Relaxed point defects in MgScPt2 (Fm-3m)

Each is one defect in a periodic cell, named by the atoms that it adds and removes. Nearby atoms may have rearranged, and its site needn't be the most stable one. Unless it was free, the lattice is the bulk crystal's, which may come from another functional.

One Mg vacancy (Mg15Pt32Sc16), relaxed in r2SCAN:
63
Lattice="-6.4349 6.4349 -6.4349 6.4349 6.4349 -6.4349 6.4349 -6.4349 -6.4349" pbc="T T T"
Pt 4.835 4.835 -14.484
Mg 3.222 3.222 -12.87
Sc 6.435 3.217 -12.87
Sc 3.217 6.435 -12.87
Pt 1.619 1.619 -11.251
Pt 4.82 1.6 -11.27
Pt 8.049 1.6 -11.27
Pt 1.6 4.82 -11.27
Pt 4.835 4.835 -11.255
Pt 1.6 8.049 -11.27
Sc 0 0 -9.725
Sc 6.435 0 -9.652
Sc 3.217 3.217 -9.652
Mg 6.435 3.213 -9.657
Sc 0 6.435 -9.652
Mg 3.213 6.435 -9.657
Mg 3.222 0 -9.648
Mg 9.648 0 -9.648
Mg 0 3.222 -9.648
Mg 0 9.648 -9.648
Pt 4.816 4.816 -8.054
Pt 1.6 -1.6 -8.049
Pt 4.835 -1.615 -8.034
Pt 8.034 -1.615 -8.034
Pt -1.6 1.6 -8.049
Pt 1.6 1.6 -8.049
Pt 4.835 1.615 -8.034
Pt 8.034 1.615 -8.034
Pt -1.615 4.835 -8.034
Pt 1.615 4.835 -8.034
Pt -1.615 8.034 -8.034
Pt 1.615 8.034 -8.034
Sc 6.435 -3.29 -6.435
Mg 3.213 -3.213 -6.435
Mg 0 0 -6.435
Sc 3.217 0 -6.435
Mg 6.435 0 -6.435
Mg -3.213 3.213 -6.435
Sc 0 3.217 -6.435
Mg 3.213 3.213 -6.435
Sc 6.435 3.29 -6.435
Sc -3.29 6.435 -6.435
Mg 0 6.435 -6.435
Sc 3.29 6.435 -6.435
Pt 4.816 -4.816 -4.816
Pt 1.6 -1.6 -4.82
Pt 4.835 -1.615 -4.835
Pt -1.6 1.6 -4.82
Pt 1.6 1.6 -4.82
Pt 4.835 1.615 -4.835
Pt -4.816 4.816 -4.816
Pt -1.615 4.835 -4.835
Pt 1.615 4.835 -4.835
Pt 4.816 4.816 -4.816
Sc 3.217 -3.217 -3.217
Mg 3.222 0 -3.222
Sc -3.217 3.217 -3.217
Mg 0 3.222 -3.222
Sc 3.217 3.217 -3.217
Sc 0 0 -3.145
Pt 1.619 -1.619 -1.619
Pt -1.619 1.619 -1.619
Pt 1.619 1.619 -1.619
